Relaxed surfaces of CsTaN2 (I-42d)

Miller indices refer to the conventional cell with roughly a = 6.2 Å, c = 8.9 Å. A slab's termination, or an adsorbate's site, needn't be the most stable one. Unless it was free, the lattice is the bulk crystal's, which may come from another functional.

A (100) slab (8 Cs, 16 N and 8 Ta atoms), relaxed in r2SCAN+rVV10 with the first 14 atoms held:
32
Lattice="6.173 0 0 0 8.7802 0 0 0 28.7261" pbc="T T F"
N 1.543 5.488 12.466
Cs 3.087 0 12.82
Cs 0 2.195 12.82
Ta 3.087 4.39 12.82
Ta 0 6.585 12.82
N 4.63 5.488 13.173
N 2.733 3.293 14.363
N 0.354 7.683 14.363
N 4.63 1.098 15.553
Ta 0 0 15.906
Ta 3.087 2.195 15.906
Cs 0 4.39 15.906
Cs 3.087 6.585 15.906
N 1.543 1.098 16.26
Cs 3.181 7.614 7.886
N 0.204 7.515 8.444
N 4.652 1.194 9.334
Ta 3.155 2.217 9.705
Cs 0.037 4.877 9.736
Ta 0.035 8.772 9.751
N 1.731 1.052 9.925
N 3.434 3.227 11.28
N 5.833 7.779 11.364
N 3.427 3.388 17.362
N 5.826 7.617 17.446
N 1.355 5.442 18.801
Cs 3.05 0.487 18.99
Ta 3.051 4.382 18.975
Ta 6.105 6.607 19.021
N 4.608 5.584 19.392
N 2.883 3.125 20.282
Cs 6.079 3.224 20.84

A (101) slab (12 Cs, 24 N and 12 Ta atoms), relaxed in r2SCAN+rVV10 with the first 22 atoms held:
48
Lattice="6.1908 0 0 -0.0355 10.7022 0 0 0 31.5296" pbc="T T F"
Cs 3.113 5.331 12.609
Cs 0 10.682 12.609
N 6.041 3.239 13.24
N 2.928 8.59 13.24
Cs 3.131 1.76 13.871
Cs 0.018 7.111 13.871
Ta 0.036 3.54 15.134
Ta 3.113 8.891 15.134
N 1.76 4.329 15.475
N 4.837 9.68 15.475
N 4.855 4.737 15.765
N 1.742 10.088 15.765
N 6.059 1.856 16.054
N 2.946 7.207 16.054
Ta 3.131 5.32 16.396
Ta 0.018 10.672 16.396
Cs 3.149 1.75 17.659
Cs 0.036 7.101 17.659
N 2.963 5.009 18.29
N 6.041 10.36 18.29
Cs 0.053 3.53 18.921
Cs 3.131 8.881 18.921
Cs 0.031 0.819 8.224
N 2.974 1.653 8.331
Cs 3.144 4.764 8.669
Ta -0.01 7.074 10.147
Ta 3.1 1.644 10.162
N 4.899 2.329 10.553
N 1.751 7.529 10.598
N 1.741 2.933 10.783
N 5.804 5.351 10.786
N 4.938 8.275 10.866
N 2.726 10.57 10.949
Ta -0.001 3.479 11.33
Ta 3.091 8.774 11.349
Ta 3.008 5.342 20.171
Ta 6.149 10.655 20.194
N 1.727 0.609 20.623
N 4.883 1.271 20.625
N 4.781 6.075 20.609
N 1.589 6.657 20.562
N 2.669 3.703 21.027
N 5.796 8.915 21.126
Ta 3.127 1.803 21.355
Ta 6.151 7.092 21.37
Cs 2.839 9.331 22.861
N 3.175 1.478 23.153
Cs 0.078 2.484 23.24

A (101) slab (12 Cs, 24 N and 12 Ta atoms), relaxed in r2SCAN+rVV10 with the first 22 atoms held:
48
Lattice="6.1908 0 0 -0.0355 10.7022 0 0 0 31.5296" pbc="T T F"
Cs 3.113 5.331 12.609
Cs 0 10.682 12.609
N 6.041 3.239 13.24
N 2.928 8.59 13.24
Cs 3.131 1.76 13.871
Cs 0.018 7.111 13.871
Ta 0.036 3.54 15.134
Ta 3.113 8.891 15.134
N 1.76 4.329 15.475
N 4.837 9.68 15.475
N 4.855 4.737 15.765
N 1.742 10.088 15.765
N 6.059 1.856 16.054
N 2.946 7.207 16.054
Ta 3.131 5.32 16.396
Ta 0.018 10.672 16.396
Cs 3.149 1.75 17.659
Cs 0.036 7.101 17.659
N 2.963 5.009 18.29
N 6.041 10.36 18.29
Cs 0.053 3.53 18.921
Cs 3.131 8.881 18.921
Cs 0.06 0.652 8.306
N 2.966 1.676 8.345
Cs 3.137 4.738 8.652
Ta -0.013 7.046 10.144
Ta 3.118 1.633 10.172
N 4.94 2.266 10.568
N 1.743 7.508 10.608
N 1.788 2.927 10.848
N 5.806 5.315 10.759
N 4.927 8.243 10.862
N 2.716 10.544 10.907
Ta 0.019 3.451 11.329
Ta 3.086 8.754 11.345
Ta 3.016 5.332 20.172
Ta 6.154 10.644 20.195
N 1.737 0.592 20.623
N 4.889 1.256 20.643
N 4.792 6.054 20.606
N 1.606 6.648 20.581
N 2.673 3.683 21.011
N 5.795 8.905 21.115
Ta 3.129 1.791 21.355
Ta 6.154 7.082 21.367
Cs 2.904 9.297 22.851
N 3.168 1.48 23.16
Cs 0.084 2.5 23.241

A (112) slab (8 Cs, 16 N and 8 Ta atoms), relaxed in r2SCAN+rVV10 with the first 14 atoms held:
32
Lattice="6.1908 0 0 0 8.73 0 0 0 28.7614" pbc="T T F"
N 1.724 0.841 12.478
N 4.819 1.341 12.478
Ta 0 0 12.656
Ta 3.095 2.182 12.656
Cs 0 4.365 12.656
Cs 3.095 6.547 12.656
N 2.928 3.024 14.381
N 6.023 7.889 14.381
N 4.837 5.206 15.574
N 1.742 5.706 15.574
Cs 3.113 0 15.751
Cs 0.018 2.182 15.751
Ta 3.113 4.365 15.751
Ta 0.018 6.547 15.751
Cs 2.953 7.674 7.692
N 6.038 7.896 8.35
N 1.495 5.431 9.337
N 4.425 5.399 9.342
Ta 2.946 4.314 9.526
Cs 6.162 1.763 9.628
Ta 6.043 6.554 9.58
N 2.898 3.51 11.238
N 6.013 7.351 11.34
N 2.93 3.392 17.379
N 6.07 7.459 17.488
N 4.961 1.316 18.802
N 1.698 0.803 18.93
Ta 3.168 2.196 18.867
Cs 3.079 6.066 18.868
Ta 0.042 8.709 18.908
N 3.151 3.303 20.309
Cs 0.068 3.365 20.755

A (112) slab (8 Cs, 16 N and 8 Ta atoms), relaxed in r2SCAN+rVV10 with the first 14 atoms held:
32
Lattice="6.1908 0 0 0 8.73 0 0 0 28.7614" pbc="T T F"
N 1.724 0.841 12.478
N 4.819 1.341 12.478
Ta 0 0 12.656
Ta 3.095 2.182 12.656
Cs 0 4.365 12.656
Cs 3.095 6.547 12.656
N 2.928 3.024 14.381
N 6.023 7.889 14.381
N 4.837 5.206 15.574
N 1.742 5.706 15.574
Cs 3.113 0 15.751
Cs 0.018 2.182 15.751
Ta 3.113 4.365 15.751
Ta 0.018 6.547 15.751
Cs 2.956 7.681 7.686
N 6.035 7.902 8.351
N 1.493 5.434 9.336
N 4.431 5.398 9.343
Ta 2.947 4.317 9.531
Cs 6.144 1.781 9.617
Ta 6.045 6.552 9.581
N 2.9 3.517 11.245
N 6.012 7.349 11.34
N 2.931 3.388 17.377
N 6.078 7.47 17.48
N 4.866 1.25 18.846
Ta 3.118 2.21 18.886
Cs 3.048 6.074 18.878
Ta 0 8.695 18.926
N 1.612 0.87 18.971
N 3.11 3.341 20.315
Cs 0.024 3.305 20.813

A (301) slab (24 Cs, 48 N and 24 Ta atoms), relaxed in r2SCAN+rVV10 with the first 34 atoms held:
96
Lattice="6.173 0 0 0 27.0544 0 0 0 28.4004" pbc="T T F"
N 2.733 12.106 12.197
N 5.819 25.634 12.197
Cs 3.087 6.411 12.447
Cs 0 19.939 12.447
Ta 0 8.549 12.948
N 4.63 9.698 12.854
Ta 3.087 22.076 12.948
N 1.543 23.225 12.854
N 3.44 2.854 13.198
N 0.354 16.381 13.198
Ta 3.087 10.686 13.449
Ta 0 24.213 13.449
N 1.543 9.536 13.543
N 4.63 23.064 13.543
Cs 0 12.823 13.95
Cs 3.087 26.35 13.95
N 5.819 7.128 14.2
N 2.733 20.655 14.2
Cs 0 1.433 14.451
Cs 3.087 14.96 14.451
N 1.543 4.719 14.858
N 4.63 18.247 14.858
Ta 3.087 3.57 14.951
Ta 0 17.097 14.951
N 3.44 11.402 15.202
N 0.354 24.929 15.202
N 4.63 4.558 15.546
Ta 0 5.707 15.452
N 1.543 18.085 15.546
Ta 3.087 19.234 15.452
Cs 3.087 7.844 15.953
Cs 0 21.372 15.953
N 2.733 2.149 16.204
N 5.819 15.677 16.204
Cs 3.248 15.574 8.221
N 6.161 8.659 8.511
Cs 0.23 2.555 8.557
Cs 3.267 9.515 8.778
Ta 3.342 5.092 8.889
N 2.151 6.504 9.039
Ta 0.212 18.517 8.996
N 5.033 19.833 9.193
Cs 3.247 26.02 9.248
N 5.062 5.67 9.258
N 3.401 12.805 9.276
N 0.246 26.291 9.283
N 1.93 19.186 9.449
Ta 0.304 7.131 9.455
Ta 3.293 20.518 9.471
Cs 0.144 23.304 9.966
N 2.86 3.719 10.116
Cs 0.155 11.388 10.138
N 5.951 17.139 10.121
N 4.796 1.33 10.831
N 1.878 14.918 10.935
Ta 0.087 0.015 10.952
Ta 3.266 13.507 10.979
N 3.329 21.308 11.127
N 1.775 0.968 11.301
N 0.327 7.667 11.291
Ta 3.21 2.226 11.379
N 5.001 14.336 11.434
Ta 0.202 15.652 11.417
Cs 0.05 4.326 11.942
Cs 3.234 17.668 11.951
Cs 0.148 10.115 16.45
Cs 3.136 23.457 16.458
Ta 3.289 12.131 16.983
N 1.915 13.447 16.967
Ta 0.123 25.557 17.021
N 3.414 20.116 17.109
N 4.862 26.815 17.1
N 0.242 6.475 17.273
Ta 3.173 0.714 17.448
Ta 0.179 14.276 17.421
N 4.964 12.865 17.466
N 1.71 26.454 17.569
N 2.864 10.644 18.279
Cs 3.241 16.395 18.262
N 5.946 24.064 18.284
Cs 3.231 4.479 18.434
Ta 0.207 7.265 18.93
Ta 3.391 20.652 18.945
N 5.017 8.597 18.951
N 3.333 1.492 19.118
N 0.315 14.978 19.125
N 1.976 22.113 19.143
Cs 0.161 1.763 19.152
N 1.947 7.95 19.208
Ta 3.298 9.267 19.405
N 5.238 21.279 19.362
Ta 0.255 22.691 19.511
Cs 0.18 18.268 19.622
Cs 3.316 25.228 19.843
N 3.074 19.124 19.89
Cs 0.162 12.209 20.179

A (301) slab (24 Cs, 48 N and 24 Ta atoms), relaxed in r2SCAN+rVV10 with the first 34 atoms held:
96
Lattice="6.173 0 0 0 27.0544 0 0 0 28.4004" pbc="T T F"
N 2.733 12.106 12.197
N 5.819 25.634 12.197
Cs 3.087 6.411 12.447
Cs 0 19.939 12.447
Ta 0 8.549 12.948
N 4.63 9.698 12.854
Ta 3.087 22.076 12.948
N 1.543 23.225 12.854
N 3.44 2.854 13.198
N 0.354 16.381 13.198
Ta 3.087 10.686 13.449
Ta 0 24.213 13.449
N 1.543 9.536 13.543
N 4.63 23.064 13.543
Cs 0 12.823 13.95
Cs 3.087 26.35 13.95
N 5.819 7.128 14.2
N 2.733 20.655 14.2
Cs 0 1.433 14.451
Cs 3.087 14.96 14.451
N 1.543 4.719 14.858
N 4.63 18.247 14.858
Ta 3.087 3.57 14.951
Ta 0 17.097 14.951
N 3.44 11.402 15.202
N 0.354 24.929 15.202
N 4.63 4.558 15.546
Ta 0 5.707 15.452
N 1.543 18.085 15.546
Ta 3.087 19.234 15.452
Cs 3.087 7.844 15.953
Cs 0 21.372 15.953
N 2.733 2.149 16.204
N 5.819 15.677 16.204
Cs 3.328 15.615 8.248
N 6.154 8.668 8.52
Cs 0.232 2.541 8.552
Cs 3.255 9.52 8.803
Ta 3.336 5.09 8.887
N 2.137 6.495 9.029
Ta 0.217 18.52 8.996
N 5.053 19.854 9.186
N 5.054 5.677 9.259
N 3.394 12.8 9.277
Cs 3.253 25.996 9.277
N 0.251 26.289 9.289
N 1.951 19.176 9.418
Ta 0.297 7.13 9.458
Ta 3.305 20.518 9.469
Cs 0.153 23.301 9.955
N 2.856 3.72 10.115
Cs 0.147 11.41 10.135
N 5.948 17.147 10.128
N 4.801 1.335 10.835
N 1.875 14.92 10.94
Ta 0.089 0.015 10.954
Ta 3.258 13.51 10.979
N 3.325 21.303 11.131
N 1.779 0.968 11.308
N 0.333 7.66 11.292
Ta 3.211 2.225 11.378
N 4.991 14.346 11.43
Ta 0.197 15.656 11.416
Cs 0.051 4.317 11.943
Cs 3.228 17.67 11.952
Cs 0.141 10.113 16.449
Cs 3.137 23.466 16.458
Ta 3.283 12.127 16.984
N 1.905 13.437 16.971
Ta 0.125 25.558 17.022
N 3.419 20.123 17.109
N 4.865 26.815 17.092
N 0.238 6.48 17.27
Ta 3.176 0.714 17.447
Ta 0.171 14.273 17.421
N 4.961 12.863 17.46
N 1.715 26.448 17.565
N 2.861 10.636 18.272
Cs 3.233 16.373 18.265
N 5.943 24.063 18.285
Cs 3.239 4.482 18.445
Ta 0.219 7.265 18.931
Ta 3.383 20.653 18.943
N 5.037 8.607 18.983
N 3.338 1.494 19.111
Cs 0.166 1.787 19.124
N 0.308 14.983 19.123
N 1.967 22.106 19.141
N 1.967 7.929 19.214
Ta 3.304 9.263 19.404
N 5.223 21.288 19.371
Ta 0.249 22.694 19.513
Cs 0.168 18.263 19.597
Cs 3.319 25.242 19.849
N 3.067 19.115 19.88
Cs 0.241 12.168 20.152

A (100) slab (12 Cs, 24 N and 12 Ta atoms), relaxed in r2SCAN+rVV10 with the first 18 atoms held:
48
Lattice="6.173 0 0 0 8.7802 0 0 0 34.8991" pbc="T T F"
N 2.733 3.293 14.363
N 0.354 7.683 14.363
N 4.63 1.098 15.553
Ta 0 0 15.906
Ta 3.087 2.195 15.906
Cs 0 4.39 15.906
Cs 3.087 6.585 15.906
N 1.543 1.098 16.26
N 3.44 3.293 17.45
N 5.819 7.683 17.45
N 1.543 5.488 18.639
Cs 3.087 0 18.993
Cs 0 2.195 18.993
Ta 3.087 4.39 18.993
Ta 0 6.585 18.993
N 4.63 5.488 19.347
N 2.733 3.293 20.536
N 0.354 7.683 20.536
Cs 3.131 7.661 7.781
N 0.154 7.506 8.411
N 4.592 1.158 9.355
Ta 3.113 2.222 9.679
Cs 6.161 4.874 9.739
Ta 6.17 8.757 9.728
N 1.668 1.078 9.866
N 3.378 3.249 11.245
N 5.871 7.764 11.358
N 1.393 5.372 12.524
Cs 3.01 8.601 12.622
Cs 6.11 2.158 12.744
Ta 3.007 4.381 12.811
Ta 6.099 6.583 12.854
N 4.477 5.575 13.162
N 4.782 1.185 21.737
Ta 3.161 2.193 22.045
Ta 0.08 8.772 22.089
Cs 3.15 6.548 22.155
Cs 0.076 4.21 22.277
N 1.694 0.982 22.375
N 3.388 3.374 23.541
N 5.881 7.639 23.654
N 1.419 5.468 25.033
Cs 3.099 0.484 25.16
Ta 3.09 4.366 25.171
Ta 6.147 6.612 25.22
N 4.668 5.548 25.544
N 2.932 3.116 26.488
Cs 6.129 3.271 27.118

A (301) slab (36 Cs, 72 N and 36 Ta atoms), relaxed in r2SCAN+rVV10 with the first 50 atoms held:
144
Lattice="6.173 0 0 0 27.0544 0 0 0 34.4106" pbc="T T F"
N 5.819 7.128 14.2
N 2.733 20.655 14.2
Cs 0 1.433 14.451
Cs 3.087 14.96 14.451
N 1.543 4.719 14.858
N 4.63 18.247 14.858
Ta 3.087 3.57 14.951
Ta 0 17.097 14.951
N 3.44 11.402 15.202
N 0.354 24.929 15.202
N 4.63 4.558 15.546
Ta 0 5.707 15.452
N 1.543 18.085 15.546
Ta 3.087 19.234 15.452
Cs 3.087 7.844 15.953
Cs 0 21.372 15.953
N 2.733 2.149 16.204
N 5.819 15.677 16.204
Cs 0 9.982 16.454
Cs 3.087 23.509 16.454
N 1.543 13.268 16.861
N 4.63 26.795 16.861
Ta 3.087 12.119 16.955
Ta 0 25.646 16.955
N 0.354 6.424 17.205
N 3.44 19.951 17.205
Ta 3.087 0.729 17.456
N 4.63 13.107 17.55
Ta 0 14.256 17.456
N 1.543 26.634 17.55
Cs 0 2.866 17.957
Cs 3.087 16.393 17.957
N 2.733 10.698 18.207
N 5.819 24.225 18.207
Cs 3.087 5.003 18.457
Cs 0 18.53 18.457
N 4.63 8.289 18.864
N 1.543 21.817 18.864
Ta 0 7.14 18.958
Ta 3.087 20.667 18.958
N 3.44 1.445 19.209
N 0.354 14.972 19.209
Ta 3.087 9.277 19.459
Ta 0 22.804 19.459
N 1.543 8.128 19.553
N 4.63 21.655 19.553
Cs 0 11.414 19.96
Cs 3.087 24.942 19.96
N 5.819 5.719 20.21
N 2.733 19.247 20.21
Cs 3.032 15.481 8.282
N 0.014 8.702 8.481
Cs 3.252 9.587 8.49
Cs 0.211 2.669 8.615
Ta 3.377 5.158 8.842
N 2.19 6.569 9.035
Cs 3.193 26.253 8.961
Ta 0.057 18.464 9.065
N 5.106 5.713 9.218
N 3.343 12.724 9.323
N 0.172 26.233 9.3
Ta 0.331 7.177 9.441
N 4.686 19.485 9.43
Ta 3.089 20.476 9.573
N 1.588 19.334 9.774
N 2.909 3.758 10.037
N 5.996 16.882 9.95
Cs 0.044 23.316 9.999
Cs 0.142 11.317 10.168
N 4.745 1.305 10.823
Ta 0.06 0.028 10.934
Ta 3.252 13.399 11.044
N 1.87 14.808 11.072
N 3.269 21.481 11.098
N 1.719 1.065 11.174
Ta 3.188 2.275 11.328
N 0.323 7.711 11.273
Ta 0.173 15.553 11.429
N 4.984 14.233 11.507
Cs 3.239 17.594 11.927
Cs 0.121 4.395 12.002
Cs 3.252 6.673 12.255
N 2.694 12.001 12.255
N 5.925 25.712 12.301
Cs 6.111 20.035 12.485
N 1.321 23.06 12.928
Ta 0.135 8.543 12.996
N 4.909 9.857 12.962
Ta 2.962 22.118 12.966
N 3.376 2.878 13.159
N 0.281 16.433 13.151
Ta 3.209 10.616 13.458
Ta 6.063 24.238 13.491
N 1.806 9.292 13.575
N 4.398 23.225 13.566
Cs 3.022 26.332 13.691
Cs 0.09 12.708 13.92
Cs 0.09 0.14 20.49
Cs 3.022 13.57 20.72
N 1.806 3.555 20.836
N 4.398 16.677 20.844
Ta 6.063 15.664 20.92
Ta 3.209 2.232 20.953
N 3.376 9.969 21.251
N 0.281 23.469 21.259
N 4.909 2.991 21.449
Ta 0.135 4.304 21.414
Ta 2.962 17.783 21.444
N 1.321 16.842 21.482
Cs 6.111 19.867 21.925
N 5.925 14.189 22.11
N 2.694 0.846 22.156
Cs 3.252 6.175 22.156
Cs 0.121 8.452 22.408
Cs 3.239 22.307 22.484
N 4.984 25.669 22.904
Ta 0.173 24.349 22.982
N 0.323 5.136 23.138
Ta 3.188 10.573 23.082
N 1.719 11.783 23.237
N 3.269 18.421 23.312
N 1.87 25.094 23.339
Ta 3.252 26.503 23.366
Ta 0.06 12.819 23.477
N 4.745 11.542 23.588
Cs 0.142 1.53 24.242
N 2.909 9.09 24.373
Cs 0.044 16.586 24.411
N 5.996 23.02 24.461
N 1.588 20.568 24.636
Ta 3.089 19.425 24.838
Ta 0.331 5.671 24.969
N 4.686 20.416 24.98
N 3.343 0.124 25.088
N 0.172 13.668 25.111
N 5.106 7.134 25.192
Ta 0.057 21.437 25.345
N 2.19 6.279 25.376
Cs 3.193 13.649 25.449
Ta 3.377 7.69 25.569
Cs 0.211 10.178 25.795
Cs 3.252 3.26 25.921
N 0.014 4.145 25.93
Cs 3.032 24.421 26.128
